Relaxed structures: P63mc CdS(10-10) on P4/nmm LaCuOS(001)

3 cells of CdS(10-10) on 5 of LaCuOS(001), with [1-210] along [100]; the film is strained by −2.3% and −4.5% in the plane and +4.1% along its normal. The learned potential PET-MAD placed the film on the substrate, for up to three pairs of terminations. DFT then relaxed up to 6 Å on each side of the interface, with the rest of the substrate held and the rest of the film rigid, and the same atoms of each slab alone.

The interface (36 Cd, 30 Cu, 30 La, 30 O and 66 S atoms), relaxed in r2SCAN+rVV10:
192
Lattice="3.9645 0 0 0 19.8225 0 0 0 60.48" pbc="T T F"
Cu 3.958 3.955 7.133
Cu 3.958 7.919 7.133
Cu 3.958 11.884 7.133
Cu 3.958 15.848 7.133
Cu 3.958 19.813 7.133
S 0.002 1.972 7.917
S 0.002 5.936 7.917
S 0.002 9.901 7.917
S 0.002 13.865 7.917
S 0.002 17.83 7.917
La 1.985 0.001 9.669
La 1.985 3.966 9.669
La 1.985 7.93 9.669
La 1.985 11.895 9.669
La 1.985 15.859 9.669
O 0.003 0 10.908
O 1.984 1.983 10.926
O 0.003 3.965 10.908
O 1.984 5.948 10.926
O 0.003 7.929 10.908
O 1.984 9.912 10.926
O 0.003 11.894 10.908
O 1.984 13.877 10.926
O 0.003 15.858 10.908
O 1.984 17.841 10.926
La 0.002 1.982 12.187
La 0.002 5.947 12.187
La 0.002 9.911 12.187
La 0.002 13.876 12.187
La 0.002 17.84 12.187
S 1.982 0 13.78
S 1.982 3.965 13.78
S 1.982 7.929 13.78
S 1.982 11.893 13.78
S 1.982 15.858 13.78
Cu 0 0 15.128
Cu 1.982 1.982 15.128
Cu 0 3.965 15.128
Cu 1.982 5.947 15.128
Cu 0 7.929 15.128
Cu 1.982 9.911 15.128
Cu 0 11.893 15.128
Cu 1.982 13.876 15.128
Cu 0 15.858 15.128
Cu 1.982 17.84 15.128
S 0 1.982 16.476
S 0 5.947 16.476
S 0 9.911 16.476
S 0 13.876 16.476
S 0 17.84 16.476
La 1.982 0 18.094
La 1.982 3.965 18.094
La 1.982 7.929 18.094
La 1.982 11.893 18.094
La 1.982 15.858 18.094
O 0 0 19.36
O 1.982 1.982 19.36
O 0 3.965 19.36
O 1.982 5.947 19.36
O 0 7.929 19.36
O 1.982 9.911 19.36
O 0 11.893 19.36
O 1.982 13.876 19.36
O 0 15.858 19.36
O 1.982 17.84 19.36
La 0 1.982 20.626
La 0 5.947 20.626
La 0 9.911 20.626
La 0 13.876 20.626
La 0 17.84 20.626
S 1.982 0 22.244
S 1.982 3.965 22.244
S 1.982 7.929 22.244
S 1.982 11.893 22.244
S 1.982 15.858 22.244
Cu 0 0 23.592
Cu 1.982 1.982 23.592
Cu 0 3.965 23.592
Cu 1.982 5.947 23.592
Cu 0 7.929 23.592
Cu 1.982 9.911 23.592
Cu 0 11.893 23.592
Cu 1.982 13.876 23.592
Cu 0 15.858 23.592
Cu 1.982 17.84 23.592
S 0 1.982 24.94
S 0 5.947 24.94
S 0 9.911 24.94
S 0 13.876 24.94
S 0 17.84 24.94
La 1.983 7.911 26.528
La 1.983 19.817 26.531
La 1.983 3.975 26.553
La 1.983 11.903 26.577
La 1.983 15.852 26.631
O 1.983 1.99 27.765
O 0.001 3.98 27.825
O 1.983 5.942 27.841
O 0.001 7.909 27.762
O 1.983 9.911 27.773
O 0.001 11.915 27.844
O 0.001 19.806 27.756
O 1.983 13.872 27.938
O 0.001 15.842 27.914
O 1.983 17.827 27.867
La 0.001 1.969 29.05
La 0.001 5.964 29.096
La 0.001 9.867 29.054
La 0.001 17.905 29.123
La 0.001 13.85 29.164
S 1.984 0.121 30.527
S 1.983 7.9 30.608
S 1.984 11.665 30.822
S 1.981 3.88 30.888
S 1.982 15.858 31.047
Cu 1.984 5.996 31.775
Cu 1.984 9.69 31.833
Cu 1.986 18.079 31.794
Cu 1.985 1.851 31.904
Cu 1.984 13.694 31.87
Cd 0.004 3.49 33.047
Cd 0.004 16.261 33.082
S 0.003 18.845 33.118
S 0.001 5.987 33.215
Cd 0.001 10.751 33.258
S 0.002 13.21 33.3
S 1.984 9.428 34.318
S 1.987 2.4 34.358
Cd 1.985 19.617 34.466
Cd 1.983 6.847 34.559
S 1.987 16.056 34.715
Cd 1.984 13.614 34.895
Cd 1.986 3.305 36.832
S 1.986 5.891 36.891
Cd 1.986 9.9 36.875
S 1.986 19.23 36.943
S 1.986 12.415 37.024
Cd 1.986 16.744 37.079
Cd 0.004 0.094 38.248
Cd 0.004 6.702 38.248
Cd 0.004 13.309 38.248
S 0.004 2.628 38.294
S 0.004 9.235 38.294
S 0.004 15.843 38.294
S 0.005 5.928 40.65
S 0.005 12.536 40.65
S 0.005 19.143 40.65
Cd 0.004 3.396 40.695
Cd 0.004 10.004 40.695
Cd 0.004 16.611 40.695
Cd 1.986 0.094 41.99
S 1.986 2.628 42.035
Cd 1.986 6.702 41.99
S 1.986 9.235 42.035
Cd 1.986 13.309 41.99
S 1.986 15.843 42.035
Cd 1.986 3.396 44.436
S 1.987 5.928 44.391
Cd 1.986 10.004 44.436
S 1.987 12.536 44.391
Cd 1.986 16.611 44.436
S 1.987 19.143 44.391
Cd 0.004 0.094 45.731
Cd 0.004 6.702 45.731
Cd 0.004 13.309 45.731
S 0.004 2.628 45.777
S 0.004 9.235 45.777
S 0.004 15.843 45.777
S 0.005 5.928 48.133
S 0.005 12.536 48.133
S 0.005 19.143 48.133
Cd 0.004 3.396 48.177
Cd 0.004 10.004 48.177
Cd 0.004 16.611 48.177
Cd 1.987 0.177 49.391
Cd 1.987 6.784 49.391
Cd 1.987 13.392 49.391
S 1.987 2.689 49.567
S 1.987 9.296 49.567
S 1.987 15.904 49.567
S 1.989 5.982 51.796
S 1.989 12.59 51.796
S 1.989 19.197 51.796
Cd 1.991 3.439 52.049
Cd 1.991 10.046 52.049
Cd 1.991 16.654 52.049
Cd 0.006 0.608 52.591
Cd 0.006 7.216 52.591
Cd 0.006 13.823 52.591
S 0.008 2.84 53.448
S 0.008 9.447 53.448
S 0.008 16.055 53.448

The strained slab of P63mc CdS(10-10) alone (36 Cd and 36 S atoms), relaxed in r2SCAN+rVV10:
72
Lattice="3.9645 0 0 0 19.8225 0 0 0 33.6" pbc="T T F"
S 0.013 6.09 6.566
S 0.013 12.698 6.569
S 0.012 19.306 6.568
Cd 0.01 3.858 7.421
Cd 0.01 10.467 7.423
Cd 0.01 17.075 7.422
Cd 1.995 0.084 7.962
Cd 1.996 6.689 7.961
Cd 1.995 13.297 7.962
S 1.993 2.625 8.221
S 1.993 9.23 8.222
S 1.993 15.839 8.222
S 1.991 5.937 10.442
S 1.991 12.544 10.442
S 1.991 19.152 10.442
Cd 1.99 3.426 10.622
Cd 1.99 10.034 10.622
Cd 1.99 16.641 10.622
Cd 0.009 0.036 11.834
Cd 0.009 6.644 11.834
Cd 0.009 13.251 11.834
S 0.008 2.57 11.88
S 0.008 9.177 11.88
S 0.008 15.785 11.88
S 0.009 5.87 14.235
S 0.009 12.477 14.235
S 0.009 19.085 14.235
Cd 0.009 3.338 14.28
Cd 0.009 9.946 14.28
Cd 0.009 16.553 14.28
Cd 1.991 0.036 15.575
S 1.99 2.57 15.621
Cd 1.991 6.644 15.575
S 1.99 9.177 15.621
Cd 1.991 13.251 15.575
S 1.99 15.785 15.621
Cd 1.991 3.338 18.021
S 1.992 5.87 17.977
Cd 1.991 9.946 18.021
S 1.992 12.477 17.977
Cd 1.991 16.553 18.021
S 1.992 19.085 17.977
Cd 0.009 0.036 19.317
Cd 0.009 6.644 19.317
Cd 0.009 13.251 19.317
S 0.008 2.57 19.362
S 0.008 9.177 19.362
S 0.008 15.785 19.362
S 0.009 5.87 21.718
S 0.009 12.477 21.718
S 0.009 19.085 21.718
Cd 0.009 3.338 21.763
Cd 0.009 9.946 21.763
Cd 0.009 16.553 21.763
Cd 1.992 0.118 22.976
Cd 1.992 6.726 22.976
Cd 1.992 13.333 22.976
S 1.991 2.631 23.153
S 1.991 9.238 23.153
S 1.991 15.846 23.153
S 1.994 5.924 25.381
S 1.994 12.531 25.381
S 1.994 19.139 25.381
Cd 1.996 3.381 25.635
Cd 1.996 9.988 25.635
Cd 1.996 16.596 25.635
Cd 0.011 0.55 26.177
Cd 0.011 7.157 26.177
Cd 0.011 13.765 26.177
S 0.013 2.781 27.034
S 0.013 9.389 27.034
S 0.013 15.996 27.034
